Relaxed point defects in PdSeO3 (C2/m)

Each is one defect in a periodic cell, named by the atoms that it adds and removes. Nearby atoms may have rearranged, and its site needn't be the most stable one. Unless it was free, the lattice is the bulk crystal's, which may come from another functional.

One interstitial Ni atom (NiO30Pd10Se10, charge +1, atomic moments summing to 1 μB), loosely relaxed in r2SCAN+rVV10:
51
Lattice="-6.4822 -3.5408 6.2665 -6.6813 -3.5408 -6.1984 3.1913 -7.0816 -6.2495" pbc="T T T"
O -2.568 -9.238 -10.62
Se -3.479 -10.604 -10.209
Se -6.711 -10.558 -8.464
Se -3.367 -7.067 -8.493
O -1.008 -9.319 -8.082
O -4.301 -8.42 -8.085
O -7.63 -11.907 -8.015
O -5.487 -10.59 -7.147
O -2.186 -7.15 -7.13
Pd -1.813 -8.928 -6.279
Pd -5.057 -8.802 -6.271
Pd -1.726 -5.404 -6.265
Pd -8.271 -12.357 -6.151
Pd -4.961 -5.261 -6.195
Pd -8.292 -8.823 -6.142
O -4.53 -7.052 -5.423
O 2.03 -7.066 -5.387
O -7.728 -10.604 -5.296
O -5.246 -11.573 -4.475
O -2.71 -8.641 -4.477
O -5.878 -9.034 -4.404
O -2.336 -5.938 -4.411
O -5.743 -4.874 -4.385
O 0.796 -4.835 -4.437
O -9.087 -8.387 -4.344
Se -6.567 -10.501 -3.966
Se -3.445 -7.15 -4.018
Se -6.624 -7.152 -2.262
Se -3.242 -3.585 -2.181
O -7.685 -5.88 -1.897
O -4.254 -9.338 -1.801
O -10.719 -9.227 -1.77
O -7.451 -8.561 -1.825
O -0.894 -5.642 -1.772
O -4.131 -4.977 -1.814
O -0.787 -1.447 -1.728
O -5.469 -7.113 -0.881
O -11.911 -7.032 -0.712
O -2.22 -3.539 -0.713
Pd -8.228 -5.305 -0.07
Pd -4.969 -8.861 0.01
Pd -4.961 -5.372 -0.034
Pd -1.661 -1.759 0.045
O -7.846 -7.114 0.834
O -4.676 -3.604 0.92
Ni -6.575 -3.768 1.683
O -5.832 -5.69 1.779
O -2.581 -2.108 1.788
Se -6.722 -7.114 2.217
Se -3.33 -3.517 2.302
Se -6.432 -3.573 4.118

One interstitial Ni atom (NiO30Pd10Se10, charge +2, atomic moments summing to 2 μB), loosely relaxed in HSE06:
51
Lattice="-6.4822 -3.5408 6.2665 -6.6813 -3.5408 -6.1984 3.1913 -7.0816 -6.2495" pbc="T T T"
Se -3.459 -10.582 -10.265
Se -3.333 -7.065 -8.453
Se -6.648 -10.545 -8.43
O -7.55 -11.892 -7.998
O -4.255 -8.408 -8.047
O -5.442 -10.568 -7.119
O -2.174 -7.115 -7.107
Pd -1.791 -8.889 -6.263
Pd -5.029 -8.777 -6.266
Pd -8.259 -12.335 -6.187
Pd -8.287 -8.821 -6.16
Pd -4.98 -5.262 -6.234
O 2.042 -7.054 -5.4
O -4.529 -7.028 -5.444
O -7.681 -10.602 -5.342
O -5.263 -11.556 -4.468
O -2.671 -8.561 -4.482
O -2.383 -5.869 -4.455
O -9.042 -12.768 -4.418
O -5.844 -9.041 -4.423
O -9.12 -8.387 -4.39
O -5.735 -4.84 -4.438
O 0.76 -4.794 -4.434
Se -3.443 -7.097 -4.058
Se -6.567 -10.481 -4.011
Se -6.576 -7.119 -2.22
Se -3.244 -3.574 -2.141
O -7.599 -5.829 -1.864
O -10.712 -9.249 -1.767
O -7.441 -8.495 -1.818
O -0.838 -5.649 -1.757
O -4.133 -4.953 -1.779
O -4.198 -2.243 -1.793
O -4.247 -9.306 -1.747
O -0.825 -1.404 -1.695
O -5.456 -7.094 -0.841
O -11.943 -7.016 -0.791
O -2.2 -3.534 -0.717
Pd -8.172 -5.257 -0.068
Pd -8.202 -8.897 -0.011
Pd -4.977 -8.837 0.046
Pd -4.95 -5.357 -0.023
Pd -1.679 -1.756 0.067
O -7.816 -7.061 0.8
O -4.664 -3.583 0.935
Ni -6.54 -3.821 1.67
O -5.829 -5.68 1.782
O -2.566 -2.143 1.801
Se -6.751 -7.088 2.197
Se -3.334 -3.53 2.28
Se -6.488 -3.548 4.191

One interstitial Ni atom (NiO30Pd10Se10, charge +1, atomic moments summing to 1 μB), loosely relaxed in HSE06:
51
Lattice="-6.4822 -3.5408 6.2665 -6.6813 -3.5408 -6.1984 3.1913 -7.0816 -6.2495" pbc="T T T"
O -2.577 -9.251 -10.629
Se -3.49 -10.604 -10.243
Se -3.367 -7.065 -8.451
Se -6.704 -10.576 -8.428
O -4.298 -8.405 -8.059
O -7.623 -11.905 -7.978
O -5.496 -10.597 -7.132
O -2.201 -7.143 -7.114
Pd -1.79 -8.917 -6.286
Pd -5.063 -8.807 -6.273
Pd -1.732 -5.394 -6.269
Pd -4.985 -5.27 -6.189
Pd -8.285 -12.359 -6.142
Pd -8.295 -8.829 -6.146
O -4.548 -7.06 -5.44
O 2.033 -7.063 -5.391
O -7.741 -10.611 -5.316
O -5.332 -11.6 -4.484
O -2.7 -8.608 -4.516
O 0.761 -4.834 -4.458
O -5.88 -9.068 -4.439
O -9.097 -8.38 -4.371
O -2.384 -5.93 -4.444
O -5.759 -4.863 -4.397
Se -3.458 -7.152 -4.062
Se -6.586 -10.515 -4.004
Se -6.609 -7.149 -2.225
Se -3.218 -3.582 -2.156
O -7.65 -5.879 -1.868
O -4.216 -9.334 -1.759
O -7.441 -8.539 -1.8
O -0.881 -5.672 -1.756
O -4.111 -4.953 -1.793
O -4.165 -2.244 -1.809
O -10.723 -9.245 -1.736
O -0.78 -1.409 -1.699
O -5.47 -7.108 -0.864
O -11.957 -7.035 -0.687
O -2.172 -3.541 -0.736
Pd -8.228 -5.303 -0.07
Pd -4.963 -8.853 0.021
Pd -4.948 -5.37 -0.04
Pd -1.652 -1.764 0.053
O -7.836 -7.105 0.807
O -4.603 -3.599 0.893
O -5.832 -5.712 1.739
Ni -6.578 -3.753 1.703
O -2.567 -2.135 1.783
Se -6.727 -7.101 2.174
Se -3.357 -3.526 2.243
Se -6.414 -3.561 4.157

One interstitial Ni atom (NiO30Pd10Se10), loosely relaxed in HSE06:
51
Lattice="-6.4822 -3.5408 6.2665 -6.6813 -3.5408 -6.1984 3.1913 -7.0816 -6.2495" pbc="T T T"
O -2.596 -9.255 -10.633
Se -6.726 -10.581 -8.418
Se -3.385 -7.077 -8.437
O -7.672 -11.898 -7.997
O -4.331 -8.406 -8.045
O -5.523 -10.653 -7.113
O -2.227 -7.133 -7.096
Pd -1.796 -8.913 -6.256
Pd -8.364 -12.34 -6.177
Pd -5.038 -8.887 -6.25
Pd -4.987 -5.298 -6.181
Pd -8.344 -8.815 -6.146
O -4.563 -7.112 -5.401
O -7.886 -10.572 -5.341
O 2.052 -7.117 -5.327
O -2.529 -8.48 -4.451
O -2.473 -5.792 -4.476
O 0.751 -4.941 -4.463
O -5.706 -9.379 -4.431
O -5.709 -4.869 -4.373
O -9.084 -8.361 -4.343
Se -3.416 -7.114 -4.054
Se -6.716 -10.634 -3.989
Se -6.647 -3.543 -3.948
Se -6.474 -7.146 -2.187
Se -3.24 -3.563 -2.159
O -4.196 -9.391 -1.76
O -7.408 -8.484 -1.797
O -7.385 -5.782 -1.821
O -4.107 -4.956 -1.763
O -4.284 -2.294 -1.807
O -10.741 -9.257 -1.728
O -0.891 -5.672 -1.748
O -0.651 -1.483 -1.615
O -5.36 -7.155 -0.818
O -2.165 -3.517 -0.752
O -11.94 -7.052 -0.72
Pd -8.243 -5.373 -0.076
Pd -8.196 -8.911 -0.012
Pd -4.921 -8.92 0.05
Pd -4.902 -5.379 0.007
Pd -1.643 -1.789 0.104
O -7.73 -7.12 0.775
O -4.505 -3.589 0.834
O -9.187 -5.02 1.658
O -5.641 -5.82 1.803
O -2.56 -2.133 1.834
Se -6.644 -7.112 2.178
Se -3.408 -3.53 2.221
Ni -8.157 -5.151 3.151
Se -6.371 -3.567 4.086

One interstitial Ni atom (NiO30Pd10Se10, charge +4, atomic moments summing to 3.9 μB), loosely relaxed in HSE06:
51
Lattice="-6.4822 -3.5408 6.2665 -6.6813 -3.5408 -6.1984 3.1913 -7.0816 -6.2495" pbc="T T T"
O -2.696 -9.266 -10.628
Se -3.611 -10.623 -10.252
Se -6.691 -10.683 -8.383
Se -3.49 -7.088 -8.385
O -0.859 -9.213 -8.041
O -7.6 -12.007 -7.911
O -4.368 -8.448 -7.932
O -2.281 -7.066 -7.083
O -5.469 -10.68 -6.993
Pd -1.697 -8.796 -6.3
Pd -5.165 -8.862 -6.153
Pd -5.166 -5.342 -6.152
Pd -1.756 -5.33 -6.24
Pd -8.462 -12.387 -6.149
O 2.033 -7.098 -5.491
O -7.948 -10.639 -5.366
O -4.698 -7.104 -5.336
O -2.546 -8.429 -4.537
O -2.604 -5.726 -4.492
O 0.899 -4.904 -4.541
O -5.871 -9.36 -4.375
O -9.139 -8.419 -4.435
O -5.87 -4.891 -4.36
Se -6.812 -10.696 -3.989
Se -3.452 -7.096 -4.044
Se -6.541 -7.109 -2.169
Se -3.179 -3.508 -2.224
O -4.116 -9.307 -1.849
O -0.856 -5.774 -1.776
O -4.119 -4.845 -1.838
O -10.893 -9.297 -1.671
O -7.389 -8.479 -1.721
O -7.449 -5.775 -1.682
O -5.296 -7.098 -0.876
O -2.045 -3.558 -0.845
O -12.021 -7.101 -0.718
Pd -4.825 -8.858 -0.059
Pd -4.829 -5.34 -0.061
Pd -1.533 -1.809 -0.064
Pd -1.656 -5.328 -0.006
Ni -6.593 -3.56 0.02
Pd -8.297 -5.407 0.081
O -4.527 -3.521 0.777
O -7.711 -7.135 0.867
O -5.626 -5.751 1.717
O -2.399 -2.187 1.697
O -9.137 -4.992 1.821
Se -6.504 -7.112 2.171
Se -3.306 -3.512 2.17
Se -6.378 -3.576 4.042
O -7.295 -4.933 4.416

One interstitial Co atom (CoO30Pd10Se10, charge +3, atomic moments summing to 3.9 μB), loosely relaxed in r2SCAN+rVV10:
51
Lattice="-6.4822 -3.5408 6.2665 -6.6813 -3.5408 -6.1984 3.1913 -7.0816 -6.2495" pbc="T T T"
O -2.579 -9.26 -10.647
Se -3.479 -10.63 -10.226
Se -6.722 -10.554 -8.453
Se -3.335 -7.103 -8.472
O -7.662 -11.895 -8.012
O -4.203 -8.488 -8.021
O -5.499 -10.6 -7.121
O -2.107 -7.126 -7.138
Pd -1.721 -8.899 -6.308
Pd -1.689 -5.383 -6.256
Pd -8.315 -12.368 -6.175
Pd -5.03 -8.838 -6.242
Pd -4.952 -5.297 -6.212
Pd -8.329 -8.838 -6.148
O -4.468 -7.079 -5.432
O 1.976 -7.07 -5.362
O -7.775 -10.625 -5.33
O -2.651 -8.681 -4.496
O -5.312 -11.562 -4.435
O -5.937 -9.027 -4.43
O -9.126 -8.431 -4.353
O -2.279 -5.971 -4.411
O -5.779 -4.917 -4.437
O 0.814 -4.774 -4.406
Se -6.638 -10.493 -3.978
Se -3.391 -7.173 -4.018
Se -6.618 -7.112 -2.248
Se -3.212 -3.584 -2.2
O -7.628 -5.808 -1.851
O -4.153 -2.217 -1.863
O -4.318 -9.368 -1.764
O -10.703 -9.268 -1.762
O -7.47 -8.509 -1.817
O -0.864 -5.617 -1.756
O -4.11 -4.981 -1.847
O -0.838 -1.488 -1.685
O -5.451 -7.109 -0.871
O -11.982 -7.062 -0.751
O -2.221 -3.55 -0.706
Pd -4.933 -5.358 -0.069
Pd -5.005 -8.853 0.044
Pd -8.229 -5.283 -0.039
Pd -1.712 -1.778 0.087
O -7.832 -7.081 0.855
O -4.623 -3.593 0.85
Co -6.616 -3.625 1.549
O -5.828 -5.6 1.743
O -2.593 -2.139 1.836
Se -6.693 -7.038 2.231
Se -3.36 -3.559 2.3
Se -6.517 -3.611 4.164

One interstitial Co atom (CoO30Pd10Se10, charge +1, atomic moments summing to 2 μB), loosely relaxed in r2SCAN+rVV10:
51
Lattice="-6.4822 -3.5408 6.2665 -6.6813 -3.5408 -6.1984 3.1913 -7.0816 -6.2495" pbc="T T T"
Se -3.45 -10.584 -10.228
Se -6.67 -10.551 -8.471
Se -3.34 -7.055 -8.495
O -0.975 -9.286 -8.082
O -4.27 -8.407 -8.079
O -7.574 -11.914 -8.034
O -5.455 -10.564 -7.139
O -2.166 -7.116 -7.124
Pd -1.771 -8.894 -6.275
Pd -5.048 -8.775 -6.272
Pd -1.723 -5.361 -6.265
Pd -8.267 -12.352 -6.193
Pd -8.287 -8.828 -6.163
Pd -4.968 -5.24 -6.237
O 2.035 -7.056 -5.375
O -4.53 -7.02 -5.44
O -7.707 -10.61 -5.34
O -5.226 -11.562 -4.459
O -2.692 -8.592 -4.492
O -9.044 -12.749 -4.392
O -5.891 -9.016 -4.422
O -9.071 -8.397 -4.362
O -2.352 -5.884 -4.417
O -5.709 -4.846 -4.415
O 0.78 -4.839 -4.409
Se -6.567 -10.491 -3.989
Se -3.445 -7.111 -4.031
Se -6.598 -7.12 -2.247
Se -3.232 -3.569 -2.183
O -7.636 -5.829 -1.886
O -4.287 -9.306 -1.77
O -10.705 -9.217 -1.794
O -7.453 -8.516 -1.822
O -0.877 -5.648 -1.792
O -4.146 -4.944 -1.808
O -0.823 -1.436 -1.708
O -5.467 -7.088 -0.849
O -11.927 -7.018 -0.789
O -2.204 -3.536 -0.718
Pd -8.191 -5.269 -0.058
Pd -4.974 -8.84 0.041
Pd -4.952 -5.344 -0.016
Pd -1.661 -1.758 0.067
O -7.832 -7.078 0.847
O -4.634 -3.574 0.929
O -5.797 -5.687 1.799
Co -6.535 -3.73 1.817
O -2.547 -2.115 1.822
Se -6.711 -7.093 2.236
Se -3.313 -3.528 2.302
Se -6.503 -3.556 4.106

One interstitial Co atom (CoO30Pd10Se10, charge -1, atomic moments summing to 2 μB), loosely relaxed in r2SCAN+rVV10:
51
Lattice="-6.4822 -3.5408 6.2665 -6.6813 -3.5408 -6.1984 3.1913 -7.0816 -6.2495" pbc="T T T"
Se -3.466 -10.589 -10.198
Se -6.711 -10.572 -8.481
Se -3.377 -7.04 -8.519
O -1.041 -9.328 -8.119
O -4.35 -8.365 -8.14
O -7.636 -11.927 -8.04
O -5.505 -10.579 -7.158
O -2.215 -7.137 -7.144
Pd -1.802 -8.916 -6.278
Pd -5.066 -8.774 -6.278
Pd -1.715 -5.393 -6.268
Pd -8.283 -12.363 -6.171
Pd -8.316 -8.843 -6.153
Pd -4.955 -5.227 -6.2
O 2.045 -7.09 -5.359
O -4.515 -7.007 -5.402
O -7.719 -10.622 -5.315
O -2.681 -8.599 -4.458
O -9.07 -12.747 -4.362
O -5.254 -11.594 -4.43
O -5.881 -9.05 -4.383
O -2.281 -5.934 -4.388
O 0.81 -4.863 -4.396
O -5.689 -4.832 -4.367
O -9.062 -8.382 -4.328
Se -6.566 -10.521 -3.958
Se -3.421 -7.12 -4.003
Se -6.623 -7.158 -2.284
Se -3.253 -3.58 -2.224
O -7.522 -8.532 -1.869
O -7.649 -5.858 -1.925
O -4.167 -4.954 -1.876
O -4.338 -9.393 -1.811
O -10.729 -9.198 -1.788
O -0.934 -5.678 -1.809
O -0.809 -1.477 -1.724
O -5.494 -7.143 -0.883
O -11.975 -7.023 -0.77
O -2.229 -3.551 -0.746
Pd -8.187 -5.293 -0.066
Pd -5.002 -8.884 0.023
Pd -4.947 -5.373 -0.034
Pd -1.668 -1.79 0.07
O -7.805 -7.118 0.846
O -4.601 -3.582 0.954
O -5.773 -5.743 1.838
Co -6.528 -3.783 1.787
O -2.509 -2.129 1.856
Se -6.702 -7.129 2.251
Se -3.324 -3.522 2.336
Se -6.498 -3.599 4.071

One interstitial Co atom (CoO30Pd10Se10, atomic moments summing to 3 μB), loosely relaxed in r2SCAN+rVV10:
51
Lattice="-6.4822 -3.5408 6.2665 -6.6813 -3.5408 -6.1984 3.1913 -7.0816 -6.2495" pbc="T T T"
Se -3.44 -10.582 -10.217
Se -6.682 -10.536 -8.483
Se -3.341 -7.043 -8.516
O -7.596 -11.899 -8.052
O -0.999 -9.302 -8.088
O -4.299 -8.381 -8.127
O -5.478 -10.546 -7.158
O -2.194 -7.125 -7.13
Pd -1.795 -8.899 -6.266
Pd -5.045 -8.754 -6.295
Pd -1.71 -5.374 -6.256
Pd -8.264 -12.338 -6.205
Pd -8.292 -8.825 -6.166
Pd -4.946 -5.228 -6.239
O 2.045 -7.068 -5.363
O -4.507 -6.999 -5.432
O -7.709 -10.6 -5.343
O -2.683 -8.58 -4.462
O -9.039 -12.748 -4.397
O -5.234 -11.557 -4.432
O -5.884 -9.011 -4.421
O -9.08 -8.405 -4.36
O -2.308 -5.896 -4.382
O -5.688 -4.833 -4.409
O 0.812 -4.848 -4.39
Se -6.563 -10.481 -3.98
Se -3.433 -7.099 -4.011
Se -6.596 -7.133 -2.269
Se -3.246 -3.575 -2.188
O -7.484 -8.512 -1.85
O -7.635 -5.844 -1.924
O -4.287 -9.31 -1.778
O -10.714 -9.207 -1.81
O -0.906 -5.638 -1.803
O -4.159 -4.946 -1.808
O -0.825 -1.431 -1.706
O -5.474 -7.105 -0.847
O -11.927 -7.009 -0.792
O -2.216 -3.532 -0.72
Pd -8.176 -5.267 -0.066
Pd -4.981 -8.85 0.044
Pd -4.959 -5.359 0.004
Pd -1.66 -1.762 0.071
O -7.8 -7.091 0.852
O -4.636 -3.577 0.954
O -5.776 -5.71 1.836
Co -6.539 -3.76 1.815
O -2.529 -2.125 1.83
Se -6.702 -7.114 2.251
Se -3.31 -3.53 2.317
Se -6.499 -3.555 4.092

One interstitial Co atom (CoO30Pd10Se10, charge +2, atomic moments summing to 3 μB), loosely relaxed in r2SCAN+rVV10:
51
Lattice="-6.4822 -3.5408 6.2665 -6.6813 -3.5408 -6.1984 3.1913 -7.0816 -6.2495" pbc="T T T"
O -2.532 -9.266 -10.664
Se -6.688 -10.568 -8.478
Se -3.346 -7.12 -8.478
O -0.948 -9.279 -8.085
O -7.62 -11.915 -8.048
O -4.22 -8.504 -8.032
O -5.48 -10.612 -7.134
O -2.164 -7.125 -7.117
Pd -1.747 -8.901 -6.286
Pd -5.061 -8.838 -6.256
Pd -8.287 -12.378 -6.207
Pd -8.297 -8.848 -6.176
Pd -1.725 -5.384 -6.24
Pd -4.99 -5.311 -6.241
O -7.73 -10.639 -5.358
O -4.524 -7.083 -5.432
O 2.016 -7.062 -5.361
O -2.702 -8.675 -4.488
O -5.286 -11.557 -4.443
O -5.932 -9.042 -4.412
O -9.107 -8.448 -4.381
O -2.343 -5.969 -4.401
O -5.74 -4.908 -4.433
O 0.843 -4.743 -4.39
Se -6.637 -10.51 -3.981
Se -3.457 -7.166 -4.015
Se -6.636 -3.543 -3.98
Se -6.621 -7.129 -2.228
Se -3.225 -3.576 -2.189
O -7.662 -5.842 -1.858
O -10.759 -9.306 -1.798
O -4.287 -9.306 -1.754
O -7.473 -8.525 -1.798
O -0.848 -5.64 -1.791
O -4.14 -4.954 -1.824
O -0.866 -1.446 -1.717
O -11.941 -7.067 -0.792
O -5.479 -7.092 -0.84
O -2.198 -3.551 -0.72
Pd -8.236 -5.3 -0.043
Pd -4.956 -5.338 -0.041
Pd -4.977 -8.832 0.061
Pd -1.677 -1.771 0.075
O -7.841 -7.09 0.878
O -4.63 -3.583 0.887
Co -6.606 -3.613 1.597
O -5.863 -5.583 1.769
O -2.531 -2.16 1.833
Se -6.702 -7.041 2.248
Se -3.308 -3.566 2.308
Se -6.53 -3.572 4.166

One interstitial Co atom (CoO30Pd10Se10, charge +2, atomic moments summing to 2.9 μB), relaxed in HSE06:
51
Lattice="-6.4822 -3.5408 6.2665 -6.6813 -3.5408 -6.1984 3.1913 -7.0816 -6.2495" pbc="T T T"
O -2.531 -9.278 -10.678
Se -3.343 -7.116 -8.452
Se -6.686 -10.572 -8.447
O -7.619 -11.9 -8.025
O -4.224 -8.483 -8.028
O -5.492 -10.611 -7.124
O -2.178 -7.132 -7.11
Pd -1.754 -8.901 -6.291
Pd -5.059 -8.828 -6.271
Pd -8.279 -12.375 -6.199
Pd -8.301 -8.85 -6.171
Pd -1.722 -5.393 -6.246
Pd -4.995 -5.308 -6.241
O -4.531 -7.08 -5.452
O -7.72 -10.636 -5.362
O 2.027 -7.06 -5.368
O -5.299 -11.549 -4.463
O -2.719 -8.666 -4.514
O -5.911 -9.055 -4.44
O -9.123 -8.431 -4.394
O -2.359 -5.994 -4.428
O -5.75 -4.889 -4.449
O 0.817 -4.718 -4.405
Se -3.47 -7.173 -4.058
Se -6.621 -10.507 -4.02
Se -6.64 -3.537 -4.008
Se -6.606 -7.141 -2.198
Se -3.208 -3.58 -2.149
O -10.751 -9.317 -1.778
O -7.458 -8.521 -1.781
O -7.643 -5.865 -1.845
O -0.846 -5.659 -1.77
O -4.13 -4.94 -1.802
O -4.128 -2.218 -1.809
O -4.275 -9.327 -1.717
O -0.858 -1.424 -1.68
O -11.96 -7.06 -0.788
O -5.476 -7.092 -0.83
O -2.185 -3.55 -0.711
Pd -8.221 -5.296 -0.05
Pd -4.962 -5.338 -0.045
Pd -4.976 -8.826 0.074
Pd -1.681 -1.773 0.091
O -7.834 -7.093 0.844
O -4.614 -3.583 0.886
Co -6.585 -3.609 1.613
O -5.881 -5.595 1.74
O -2.543 -2.18 1.832
Se -6.725 -7.029 2.209
Se -3.336 -3.569 2.267
Se -6.521 -3.571 4.2

One interstitial Co atom (CoO30Pd10Se10, charge +1, atomic moments summing to 2 μB), relaxed in HSE06:
51
Lattice="-6.4822 -3.5408 6.2665 -6.6813 -3.5408 -6.1984 3.1913 -7.0816 -6.2495" pbc="T T T"
Se -3.461 -10.592 -10.261
Se -3.33 -7.061 -8.458
Se -6.662 -10.56 -8.439
O -4.254 -8.403 -8.06
O -7.57 -11.903 -8.009
O -0.955 -9.293 -8.047
O -5.466 -10.573 -7.127
O -2.181 -7.109 -7.104
Pd -1.757 -8.878 -6.27
Pd -5.045 -8.783 -6.278
Pd -8.275 -12.356 -6.195
Pd -8.292 -8.834 -6.164
Pd -4.986 -5.253 -6.248
O -4.539 -7.026 -5.463
O -7.724 -10.617 -5.353
O 2.032 -7.056 -5.38
O -5.328 -11.586 -4.473
O -5.891 -9.046 -4.46
O -2.671 -8.544 -4.51
O -9.049 -12.778 -4.412
O -9.087 -8.397 -4.383
O -2.4 -5.861 -4.448
O -5.735 -4.844 -4.445
O 0.746 -4.841 -4.425
Se -3.457 -7.1 -4.075
Se -6.588 -10.499 -4.026
Se -6.574 -7.117 -2.206
Se -3.218 -3.561 -2.148
O -7.595 -5.83 -1.855
O -10.706 -9.243 -1.778
O -7.434 -8.495 -1.798
O -0.865 -5.671 -1.771
O -4.135 -4.917 -1.784
O -4.251 -9.294 -1.731
O -0.834 -1.395 -1.684
O -5.458 -7.084 -0.827
O -11.966 -7.022 -0.789
O -2.168 -3.537 -0.731
Pd -8.193 -5.267 -0.059
Pd -8.209 -8.89 -0.002
Pd -4.939 -5.341 -0.016
Pd -4.971 -8.835 0.054
Pd -1.658 -1.763 0.076
O -7.816 -7.069 0.816
O -4.572 -3.568 0.906
O -5.789 -5.719 1.768
O -2.522 -2.148 1.821
Co -6.525 -3.717 1.859
Se -6.716 -7.084 2.194
Se -3.331 -3.538 2.256
Se -6.502 -3.542 4.137

One interstitial Co atom (CoO30Pd10Se10, atomic moments summing to 3 μB), loosely relaxed in HSE06:
51
Lattice="-6.4822 -3.5408 6.2665 -6.6813 -3.5408 -6.1984 3.1913 -7.0816 -6.2495" pbc="T T T"
Se -3.419 -10.598 -10.247
Se -6.733 -10.489 -8.468
Se -3.306 -7.026 -8.476
O -0.999 -9.307 -8.053
O -4.275 -8.34 -8.11
O -7.618 -11.856 -8.03
O -5.556 -10.455 -7.196
O -2.182 -7.129 -7.111
Pd -1.804 -8.906 -6.273
Pd -5.086 -8.717 -6.332
Pd -4.939 -5.222 -6.253
Pd -8.275 -12.331 -6.214
Pd -1.673 -5.404 -6.231
O -4.515 -6.998 -5.47
O -7.761 -10.589 -5.368
O 2.078 -7.081 -5.367
O -5.907 -9.011 -4.503
O -2.711 -8.583 -4.511
O -9.021 -12.779 -4.41
O -9.096 -8.362 -4.358
O -2.363 -5.922 -4.42
O 0.86 -4.874 -4.391
O -5.671 -4.832 -4.442
O -5.426 -11.564 -4.336
Se -3.462 -7.127 -4.071
Se -6.635 -10.438 -4.006
Se -6.494 -7.165 -2.23
Se -3.244 -3.564 -2.151
O -7.458 -5.85 -1.986
O -10.653 -9.194 -1.782
O -7.405 -8.508 -1.769
O -1.008 -5.636 -1.803
O -4.156 -4.919 -1.776
O -4.25 -9.328 -1.749
O -0.794 -1.426 -1.662
O -5.408 -7.114 -0.797
O -11.943 -7.01 -0.81
O -2.214 -3.513 -0.722
Pd -8.169 -5.256 -0.067
Pd -4.948 -5.364 0.01
Pd -1.657 -5.269 0.037
Pd -4.927 -8.863 0.065
Pd -1.659 -1.758 0.084
O -7.758 -7.184 0.901
O -4.607 -3.579 0.923
O -5.759 -5.765 1.799
Co -6.607 -3.801 1.837
O -2.573 -2.119 1.808
Se -6.665 -7.154 2.232
Se -3.362 -3.513 2.264
Se -6.492 -3.569 4.12

One interstitial Co atom (CoO30Pd10Se10, charge -1), loosely relaxed in HSE06:
51
Lattice="-6.4822 -3.5408 6.2665 -6.6813 -3.5408 -6.1984 3.1913 -7.0816 -6.2495" pbc="T T T"
O -2.634 -9.239 -10.635
Se -3.471 -10.611 -10.183
Se -6.72 -10.577 -8.421
Se -3.381 -7.047 -8.44
O -7.649 -11.902 -8.007
O -1.104 -9.357 -8.038
O -4.356 -8.355 -8.049
O -5.493 -10.638 -7.139
O -2.233 -7.113 -7.084
Pd -8.375 -12.351 -6.186
Pd -5.027 -8.878 -6.247
Pd -1.799 -8.89 -6.241
Pd -4.998 -5.25 -6.198
Pd -8.352 -8.87 -6.114
O -4.556 -7.089 -5.4
O -7.846 -10.606 -5.335
O 2 -7.12 -5.277
O -2.475 -5.76 -4.468
O -5.591 -9.427 -4.419
O -2.512 -8.442 -4.433
O 0.724 -4.902 -4.446
O -5.721 -4.845 -4.383
O -9.135 -8.406 -4.314
Se -3.421 -7.085 -4.052
Se -6.584 -10.695 -3.922
Se -6.46 -7.151 -2.221
Se -3.191 -3.5 -2.141
O -7.334 -5.761 -1.868
O -4.348 -9.465 -1.769
O -7.426 -8.46 -1.807
O -4.077 -4.915 -1.82
O -10.715 -9.213 -1.743
O -0.89 -5.68 -1.727
O -0.675 -1.575 -1.543
O -5.337 -7.157 -0.864
O -12.007 -7.049 -0.739
O -2.176 -3.545 -0.699
Pd -8.217 -5.365 -0.12
Pd -8.188 -8.892 -0.008
Pd -4.864 -5.365 -0.048
Pd -4.952 -8.931 0.061
Pd -1.656 -1.82 0.166
O -7.702 -7.103 0.749
O -4.507 -3.579 0.825
O -9.159 -5.09 1.599
O -5.556 -5.813 1.763
O -2.569 -2.175 1.903
Se -6.636 -7.032 2.166
Se -3.446 -3.565 2.248
Co -8.153 -5.207 3.155
Se -6.533 -3.638 4
